Relaxed surfaces of Ba2SrBi6Ta6O27 (Immm)

Miller indices refer to the conventional cell with roughly a = 3.9 Å, b = 11.9 Å, c = 25.7 Å. A slab's termination, or an adsorbate's site, needn't be the most stable one. Unless it was free, the lattice is the bulk crystal's, which may come from another functional.

A (101) slab (6 Ba, 18 Bi, 81 O, 3 Sr and 18 Ta atoms), relaxed in r2SCAN with the first 42 atoms held:
126
Lattice="11.7801 0 0 -5.8901 12.5428 0 0 0 26.9786" pbc="T T F"
Bi 0 4.239 11.777
Bi 3.969 4.335 11.792
Bi 7.811 4.335 11.792
O -1.977 5.506 11.978
O 1.977 5.506 11.978
O 5.89 5.492 11.976
O 0 7.595 12.309
O 4.125 7.651 12.318
O 7.655 7.651 12.318
Ta 0 9.435 12.6
Ta -3.957 9.494 12.61
Ta 3.957 9.494 12.61
O -1.976 9.588 12.624
O 1.976 9.588 12.624
O 5.89 9.829 12.663
O -3.896 11.621 12.947
O 0 11.621 12.947
O 3.896 11.621 12.947
O 0 0.871 13.231
O 3.915 1.112 13.269
O 7.866 1.112 13.269
Ta 1.933 1.206 13.284
Ta 9.847 1.206 13.284
Ta 5.89 1.265 13.293
O 1.765 3.049 13.576
O 10.015 3.049 13.576
O 5.89 3.105 13.585
O 0 5.208 13.918
O 3.913 5.194 13.916
O 7.867 5.194 13.916
Bi -1.921 6.365 14.101
Bi 1.921 6.365 14.101
Bi 5.89 6.461 14.116
O 0 9.318 14.569
O -3.97 9.374 14.578
O 3.97 9.374 14.578
Ba -1.961 11.314 14.885
Ba 1.961 11.314 14.885
Sr 5.89 11.314 14.885
O 1.92 0.712 15.193
O 9.86 0.712 15.193
O 5.89 0.768 15.202
Bi 0 4.66 7.933
Bi 4.115 4.939 8.008
Bi 7.665 4.939 8.008
O 5.89 6.184 8.056
O -2.077 5.888 8.18
O 2.077 5.888 8.18
O 5.89 10.226 8.391
O 1.566 3.132 8.478
O 10.215 3.132 8.478
O -1.924 10.236 8.456
O 1.924 10.236 8.456
O -3.788 12.187 8.626
O 3.788 12.187 8.626
O 5.89 3.457 8.669
O -3.809 8.272 8.717
O 3.809 8.272 8.717
O 0 8.201 8.755
Ta -3.941 10.088 8.771
Ta 0 10.059 8.792
Ta 3.941 10.088 8.771
O 0 12.281 8.85
Ta 1.925 1.441 9.247
Ta 9.856 1.441 9.247
O 3.914 1.7 9.172
O 7.867 1.7 9.172
O 0 1.125 9.332
Ta 5.89 1.597 9.299
O 0 5.581 9.888
O 4.059 5.682 9.998
O 7.721 5.682 9.998
Bi -1.908 7.002 9.953
Bi 1.908 7.002 9.953
Bi 5.89 7.074 10.354
O 0 10.123 10.627
O -4.02 10.203 10.612
O 4.02 10.203 10.612
O 1.956 1.318 11.134
O 9.824 1.318 11.134
Ba -1.952 11.944 11.074
Ba 1.952 11.944 11.074
O 5.89 1.458 11.155
Sr 5.89 11.937 11.223
O 5.89 4.938 15.883
O -1.967 5.046 15.852
O 1.967 5.046 15.852
Bi 0 3.35 16.127
Bi 3.999 3.605 16.141
Bi 7.781 3.605 16.141
O 4.407 7.216 16.347
O 7.373 7.216 16.347
O 0 7.058 16.527
O -1.988 8.966 16.603
O 1.988 8.966 16.603
O 5.89 9.531 16.619
Ta -3.969 9.068 16.748
Ta 3.969 9.068 16.748
Ta 0 9.011 16.776
O 0 11.046 16.817
O -3.773 11.085 16.788
O 3.773 11.085 16.788
O 0 0.245 17.055
O 3.92 0.554 17.162
O 7.86 0.554 17.162
Ta 1.943 0.595 17.303
Ta 9.837 0.595 17.303
Ta 5.89 0.683 17.316
O 1.752 2.499 17.258
O 10.028 2.499 17.258
O 5.89 2.599 17.253
Bi -1.814 5.957 17.711
Bi 1.814 5.957 17.711
Bi 5.89 6.172 17.655
O 3.823 4.843 17.812
O 7.957 4.843 17.812
O 0 4.693 17.884
O -4.026 9.046 18.595
O 0 9.018 18.62
O 4.026 9.046 18.595
Sr 5.89 10.878 18.801
Ba -1.992 10.87 19.026
Ba 1.992 10.87 19.026
O 5.89 0.071 19.062
O -4.01 12.529 19.055
O 4.01 12.529 19.055

A (011) slab (4 Ba, 12 Bi, 54 O, 2 Sr and 12 Ta atoms), relaxed in r2SCAN with the first 30 atoms held:
84
Lattice="7.8508 0 0 1.9627 13.7173 0 0 0 26.4389" pbc="T T F"
O 3.925 12.861 11.419
O 7.851 12.861 11.419
Bi 1.963 7.488 11.787
Bi 5.888 7.488 11.787
O 3.925 6.445 12.344
O 7.851 6.445 12.344
O 1.963 11.119 12.329
O 5.888 11.119 12.329
O 1.963 1.639 12.44
O 5.888 1.639 12.44
Ta 3.925 10.942 12.398
Ta 7.851 10.942 12.398
O 1.963 4.388 13.087
O 5.888 4.388 13.087
Sr 0 0 13.219
Sr 3.925 0 13.219
O 3.925 9.329 13.352
O 7.851 9.329 13.352
Ta 1.963 2.775 14.04
Ta 5.888 2.775 14.04
O 3.925 12.079 13.999
O 7.851 12.079 13.999
O 3.925 2.599 14.11
O 7.851 2.599 14.11
O 1.963 7.272 14.095
O 5.888 7.272 14.095
Bi 3.925 6.229 14.652
Bi 7.851 6.229 14.652
O 1.963 0.856 15.02
O 5.888 0.856 15.02
O 7.744 10.846 7.67
Bi 6.339 5.639 8.379
O 7.592 7.445 8.402
O 2.025 9.288 8.374
O 5.597 9.386 8.373
Bi 2.16 5.671 8.452
Ta 7.834 9.348 8.642
O 3.918 4.648 8.807
O 8.112 4.578 8.773
O 1.969 0.086 8.857
O 5.907 0.166 8.864
Ta 3.853 9.082 8.998
Ba 5.953 12.247 9.329
Ba 1.906 12.275 9.339
O 3.849 7.405 9.616
O 5.88 2.967 10.014
O 2.004 2.942 10.141
O 5.992 5.705 10.439
O 7.808 9.972 10.408
Ta 1.999 1.022 10.473
Ta 5.917 1.096 10.47
O 1.847 5.736 10.517
O 3.852 10.195 10.452
O 3.945 0.956 10.663
O 7.866 0.975 10.663
Bi 4.298 4.158 10.898
Bi 8.28 4.114 11.09
Bi 1.534 9.603 15.349
Bi 5.515 9.56 15.54
O 1.947 12.742 15.776
O 5.868 12.761 15.776
O 7.967 7.981 15.922
O 5.961 3.522 15.987
O 2.006 3.745 16.031
O 3.821 8.012 16
Ta 3.896 12.622 15.969
Ta 7.814 12.695 15.966
O 7.809 10.776 16.298
O 3.933 10.75 16.425
O 5.964 6.312 16.823
Ba 7.908 1.443 17.1
Ba 3.86 1.47 17.109
Ta 5.961 4.635 17.441
O 5.895 9.07 17.632
O 3.906 13.551 17.575
O 7.844 13.631 17.582
O 1.702 9.139 17.666
Ta 1.979 4.369 17.797
O 2.222 6.272 18.037
Bi 7.654 8.047 17.987
O 4.216 4.331 18.066
O 7.788 4.429 18.065
Bi 3.474 8.078 18.06
O 2.069 2.871 18.769

A (101) slab (6 Ba, 18 Bi, 81 O, 3 Sr and 18 Ta atoms), relaxed in r2SCAN with the first 42 atoms held:
126
Lattice="11.7801 0 0 -5.8901 12.5428 0 0 0 27.1002" pbc="T T F"
O 0 7.595 11.777
O 4.125 7.651 11.786
O 7.655 7.651 11.786
Ta 0 9.435 12.069
Ta -3.957 9.494 12.078
Ta 3.957 9.494 12.078
O -1.976 9.588 12.093
O 1.976 9.588 12.093
O 5.89 9.829 12.131
O -3.896 11.621 12.415
O 0 11.621 12.415
O 3.896 11.621 12.415
O 0 0.871 12.699
O 3.915 1.112 12.737
O 7.866 1.112 12.737
Ta 1.933 1.206 12.752
Ta 9.847 1.206 12.752
Ta 5.89 1.265 12.761
O 1.765 3.049 13.044
O 10.015 3.049 13.044
O 5.89 3.105 13.053
O 0 5.208 13.386
O 3.913 5.194 13.384
O 7.867 5.194 13.384
Bi -1.921 6.365 13.569
Bi 1.921 6.365 13.569
Bi 5.89 6.461 13.585
O 0 9.318 14.037
O -3.97 9.374 14.046
O 3.97 9.374 14.046
Ba -1.961 11.314 14.354
Ba 1.961 11.314 14.354
Sr 5.89 11.314 14.354
O 1.92 0.712 14.661
O 9.86 0.712 14.661
O 5.89 0.768 14.67
Bi 0 3.625 15.122
Bi 3.969 3.72 15.138
Bi 7.811 3.72 15.138
O -1.977 4.892 15.323
O 1.977 4.892 15.323
O 5.89 4.878 15.321
O 0 8.424 7.866
O 5.89 10.435 7.914
O -3.897 8.412 7.971
O 3.897 8.412 7.971
O -1.972 10.464 7.99
O 1.972 10.464 7.99
Ta -3.946 10.163 8.239
Ta 0 10.158 8.227
Ta 3.946 10.163 8.239
O 0 1.918 8.502
O -3.981 12.398 8.519
O 0 12.406 8.484
O 3.981 12.398 8.519
O 3.912 1.84 8.611
O 7.868 1.84 8.611
Ta 1.929 1.777 8.935
Ta 5.89 1.779 8.929
Ta 9.851 1.777 8.935
O 5.89 3.613 9.501
O 0 5.816 9.52
O 1.977 3.589 9.569
O 9.803 3.589 9.569
O 3.901 5.869 9.553
O 7.879 5.869 9.553
Bi -1.935 6.904 9.792
Bi 1.935 6.904 9.792
Bi 5.89 6.985 9.929
O 0 10.016 10.103
O -4.003 10.088 10.121
O 4.003 10.088 10.121
Ba -1.972 11.946 10.434
Ba 1.972 11.946 10.434
Sr 5.89 11.922 10.488
O 1.863 1.233 10.727
O 9.917 1.233 10.727
O 5.89 1.283 10.731
Bi 3.945 4.246 10.94
Bi 7.835 4.246 10.94
Bi 0 4.231 11.044
O 5.89 5.521 11.468
O -1.961 5.585 11.483
O 1.961 5.585 11.483
O 0 6.968 15.792
O 4.349 7.113 15.818
O 7.431 7.113 15.818
O -1.985 8.983 16.02
O 1.985 8.983 16.02
O 5.89 9.442 16.044
Ta 0 8.779 16.092
Ta -3.95 9.013 16.124
Ta 3.95 9.013 16.124
O -3.738 11.035 16.279
O 3.738 11.035 16.279
O 0 11.107 16.329
O 0 0.037 16.537
Ta 1.913 0.501 16.748
Ta 9.867 0.501 16.748
O 3.906 0.661 16.699
O 7.874 0.661 16.699
Ta 5.89 0.484 16.783
O 1.45 2.367 16.965
O 10.33 2.367 16.965
Bi 5.89 6.236 17.083
O 5.89 2.504 17.219
O 3.987 4.645 17.197
O 7.793 4.645 17.197
O 0 4.708 17.239
Bi -1.97 5.742 17.42
Bi 1.97 5.742 17.42
O 0 8.891 17.965
O -4.029 8.96 17.996
O 4.029 8.96 17.996
Sr 5.89 10.739 18.246
Ba -1.979 10.66 18.419
Ba 1.979 10.66 18.419
O -4.015 12.476 18.532
O 4.015 12.476 18.532
O 5.89 0 18.589
Bi 0 3.012 18.587
Bi 4.178 3.107 18.674
Bi 7.602 3.107 18.674
O 2.009 4.272 18.956
O 9.771 4.272 18.956
O 5.89 4.094 19.461

A (001) slab (4 Ba, 12 Bi, 54 O, 2 Sr and 12 Ta atoms), relaxed in r2SCAN with the first 28 atoms held:
84
Lattice="3.9254 0 0 0 24.7766 0 0 0 25.6777" pbc="T T F"
O 0 8.368 11.659
O 0 16.408 11.659
Bi 0 5.011 11.815
Ta 0 10.234 11.827
O 1.963 10.424 11.814
O 1.963 14.353 11.814
Ta 0 14.542 11.827
Bi 0 19.766 11.815
Ba 0 0 11.855
O 1.963 2.059 11.869
O 1.963 6.192 11.871
O 0 12.388 11.888
O 1.963 18.585 11.871
O 1.963 22.718 11.869
O 1.963 0 13.79
O 0 6.196 13.807
O 0 10.329 13.808
Ba 1.963 12.388 13.823
O 0 14.447 13.808
O 0 18.58 13.807
O 0 1.965 13.864
Ta 1.963 2.154 13.851
Bi 1.963 7.378 13.863
Bi 1.963 17.399 13.863
Ta 1.963 22.623 13.851
O 0 22.812 13.864
O 1.963 4.02 14.019
O 1.963 20.757 14.019
O 1.963 10.395 7.638
O 1.963 14.381 7.638
Ba 0 0 7.728
O 0 12.388 7.735
O 1.963 1.812 7.868
O 1.963 22.965 7.868
O 1.963 6.121 7.973
Ta 0 10.365 7.995
Ta 0 14.411 7.995
O 1.963 18.656 7.973
Bi 0 4.92 8.249
Bi 0 19.857 8.249
O 0 8.515 8.301
O 0 16.262 8.301
Ta 1.963 2.093 9.717
O 1.963 4.02 9.668
Bi 1.963 7.517 9.652
Bi 1.963 17.26 9.652
O 1.963 20.756 9.668
Ta 1.963 22.683 9.717
O 0 1.972 9.846
O 0 10.721 9.816
O 0 14.056 9.816
O 0 22.805 9.846
O 1.963 0 9.908
O 0 6.177 9.913
O 0 18.6 9.913
Sr 1.963 12.388 9.996
Sr 0 0 15.681
O 1.963 6.212 15.765
O 1.963 10.417 15.832
O 0 12.388 15.77
O 1.963 14.36 15.832
O 1.963 18.565 15.765
O 1.963 1.668 15.862
O 1.963 23.109 15.862
Bi 0 4.871 16.025
O 0 8.368 16.01
Ta 0 10.295 15.961
Ta 0 14.482 15.961
O 0 16.409 16.01
Bi 0 19.905 16.025
O 1.963 3.873 17.377
Bi 1.963 7.468 17.429
Bi 1.963 17.308 17.429
O 1.963 20.903 17.377
Ta 1.963 2.023 17.683
O 0 6.267 17.704
O 0 18.509 17.704
Ta 1.963 22.753 17.683
O 0 10.577 17.81
O 0 14.2 17.81
O 1.963 0 17.942
Ba 1.963 12.388 17.95
O 0 1.993 18.04
O 0 22.784 18.04

A (013) slab (4 Ba, 12 Bi, 54 O, 2 Sr and 12 Ta atoms), relaxed in r2SCAN with the first 34 atoms held:
84
Lattice="3.9254 0 0 1.9627 21.5802 0 0 0 29.3701" pbc="T T F"
O 3.925 8.22 12.084
O 3.925 19.736 12.337
Bi 1.963 10.178 12.365
O 1.963 12.533 12.449
O 3.925 5.334 12.455
Ta 1.963 19.638 12.499
O 3.925 2.534 13.007
Ta 3.925 7.011 13.515
O 3.925 14.116 13.565
Bi 3.925 16.471 13.649
O 1.963 21.315 13.559
O 1.963 6.913 13.678
O 1.963 18.429 13.931
Ba 1.963 4.14 14.133
O 3.925 11.11 14.11
Bi 1.963 13.483 14.564
O 1.963 1.374 14.662
O 1.963 15.729 14.708
Ta 3.925 1.263 14.82
O 3.925 8.399 14.903
O 3.925 5.724 15.244
Ta 3.925 10.176 15.735
O 3.925 2.97 15.827
O 3.925 17.353 15.835
O 1.963 10.057 15.882
Bi 3.925 19.665 16.007
O 3.925 0.194 16.346
Sr 1.963 7.357 16.388
O 3.925 14.52 16.431
Bi 1.963 16.629 16.77
O 1.963 4.657 16.895
O 3.925 11.744 16.95
O 1.963 18.941 16.942
Ta 3.925 4.537 17.042
O 3.925 14.006 7.875
Ta 1.963 14.009 8.348
O 1.963 20.334 8.259
O 1.963 16.05 8.48
O 1.963 12.154 8.701
O 1.963 0.552 8.966
O 3.925 8.063 9.055
Ta 3.925 0.381 9.179
Bi 3.925 10.327 9.171
Sr 3.925 19.184 9.311
O 3.925 5.316 9.697
O 3.925 2.232 10.04
Bi 1.963 7.313 9.981
O 1.963 9.548 10.132
O 1.963 14.319 10.197
O 3.925 16.695 10.331
Ta 1.963 16.446 10.393
O 1.963 18.423 10.84
O 1.963 21.116 10.818
Ta 3.925 4.023 10.958
O 1.963 3.829 11.237
O 3.925 10.995 11.256
Bi 3.925 13.251 11.521
Ba 1.963 1.184 11.904
O 1.963 15.819 12.178
O 3.925 9.01 17.545
O 3.925 6.297 17.779
Ta 3.925 13.406 17.935
O 3.925 20.589 18.018
Bi 1.963 1.242 18.129
O 1.963 13.449 18.135
O 3.925 3.569 18.674
Ba 1.963 10.503 18.958
O 3.925 15.343 18.955
O 1.963 7.669 19.053
Bi 1.963 19.776 19.134
O 3.925 0.629 19.221
Ta 3.925 7.71 19.302
O 3.925 12.683 19.811
O 1.963 16.985 19.847
O 3.925 18.767 20.015
Ta 3.925 16.806 20.161
O 1.963 2.073 20.299
Bi 1.963 4.685 20.27
O 3.925 9.281 20.266
O 3.925 6.188 20.499
Ba 1.963 14.028 20.821
Bi 3.925 1.704 21.224
O 3.925 3.737 21.449
O 3.925 15.892 21.716

A (110) slab (6 Ba, 18 Bi, 81 O, 3 Sr and 18 Ta atoms), relaxed in r2SCAN with the first 48 atoms held:
126
Lattice="12.4169 0 0 -6.2085 12.3883 0 0 0 26.9902" pbc="T T F"
O 1.821 1.965 11.624
O 8.083 2.059 11.642
O 1.875 6.196 11.642
O 8.084 6.192 11.642
O 1.874 10.329 11.642
O -4.387 10.424 11.624
O 9.905 0 12.249
Ba 3.727 0 12.259
Ta 9.962 2.154 12.268
O 10.122 4.02 12.321
Bi 3.765 5.011 12.272
Bi -2.443 7.378 12.272
O 3.914 8.368 12.321
Ta 3.754 10.234 12.268
O -0.62 1.814 12.879
O 5.588 2.022 12.879
O -0.62 6.206 12.879
O 5.588 6.182 12.879
O -0.62 10.367 12.879
O 5.588 10.574 12.879
O 1.054 4.02 13.437
O 7.262 8.368 13.437
O 1.271 0 13.509
Ba 7.449 0 13.499
Ta 1.214 2.154 13.49
Bi 7.411 5.011 13.487
Bi 1.202 7.378 13.487
Ta -4.995 10.234 13.49
O 9.355 1.965 14.134
O 3.093 2.059 14.117
O 3.092 6.192 14.116
O 9.301 6.196 14.116
O -3.115 10.329 14.117
O 3.146 10.424 14.134
O 4.968 0 14.741
Sr 11.176 0 14.741
Ta 4.968 2.214 14.741
O 4.968 4.077 14.741
Bi -1.241 4.914 14.741
Bi 4.968 7.475 14.741
O -1.241 8.311 14.741
Ta -1.241 10.174 14.741
O 0.58 1.965 15.348
O 6.789 10.424 15.348
O 6.842 2.059 15.366
O 0.635 6.196 15.366
O 6.843 6.192 15.366
O 0.633 10.329 15.366
O 10.337 1.635 7.562
O 4.077 10.761 7.56
O -2.813 10.351 7.92
O 2.978 6.304 8.069
Ba -1.173 12.276 8.242
Bi 4.516 5.093 8.604
Ta -1.061 2.557 8.7
O -1.463 4.315 8.71
Ta 5.156 9.955 8.733
O 0.842 2.205 8.791
O 4.975 8.146 8.879
Bi -1.321 7.614 9.045
O 6.94 10.534 8.981
O 6.873 1.854 9.101
O 0.613 10.592 9.098
Ba 8.854 0.042 9.158
O 6.792 6.144 9.242
O 0.482 6.378 9.371
O 2.973 3.863 9.536
O 2.49 0.164 9.578
Ta -3.574 10.274 9.562
Bi 2.353 7.393 9.73
Ta 2.459 2.056 9.869
O -3.314 8.436 9.902
Bi 8.171 4.798 10.006
O 4.39 1.827 10.228
O 10.729 1.849 10.349
O 4.437 10.605 10.352
O -1.846 10.788 10.353
O -1.936 6.184 10.505
O 4.315 6.161 10.482
Ta 6.281 2.046 10.847
O -0.429 8.511 10.762
Bi 6.145 7.43 10.895
Ta 0.065 10.409 10.874
O 6.358 4.006 10.977
Bi -0.118 5.014 10.994
O 6.305 0.026 11.071
Sr 6.236 12.295 11.171
O 2.406 12.373 15.876
Ba 2.475 0.055 15.957
Bi -3.561 7.319 16.019
Ta 8.653 1.957 16.102
Bi 2.559 5.051 16.144
O 2.345 8.408 16.061
Ta 2.432 10.358 16.131
O 9.192 3.843 16.256
O -1.757 6.18 16.501
O 10.593 1.51 16.561
O 4.399 6.305 16.571
O 4.349 10.639 16.601
O 4.326 1.915 16.686
O -1.86 10.438 16.681
Bi 0.478 7.62 16.967
O -0.416 3.957 17.068
Bi 6.345 4.987 17.242
Ta 6.205 10.352 17.153
Ta -0.175 2.126 17.423
O 8.241 5.978 17.604
O 6.182 12.189 17.591
O 1.843 6.261 17.768
O 5.595 8.695 17.812
O 8.164 1.734 17.896
O 1.954 10.663 17.91
Ba -0.121 12.384 17.937
O 1.745 1.948 18.005
Bi -2.374 4.762 17.984
O -4.438 10.169 17.998
O 3.715 4.342 18.233
Ta 3.536 2.524 18.29
Ta -2.577 9.77 18.305
O -2.194 8.006 18.37
Sr 9.917 0.113 18.49
Bi 4.181 7.208 18.541
O 5.827 6.09 18.926
O 11.381 2.058 19.012
O 4.562 1.672 19.474
O -1.639 10.759 19.462
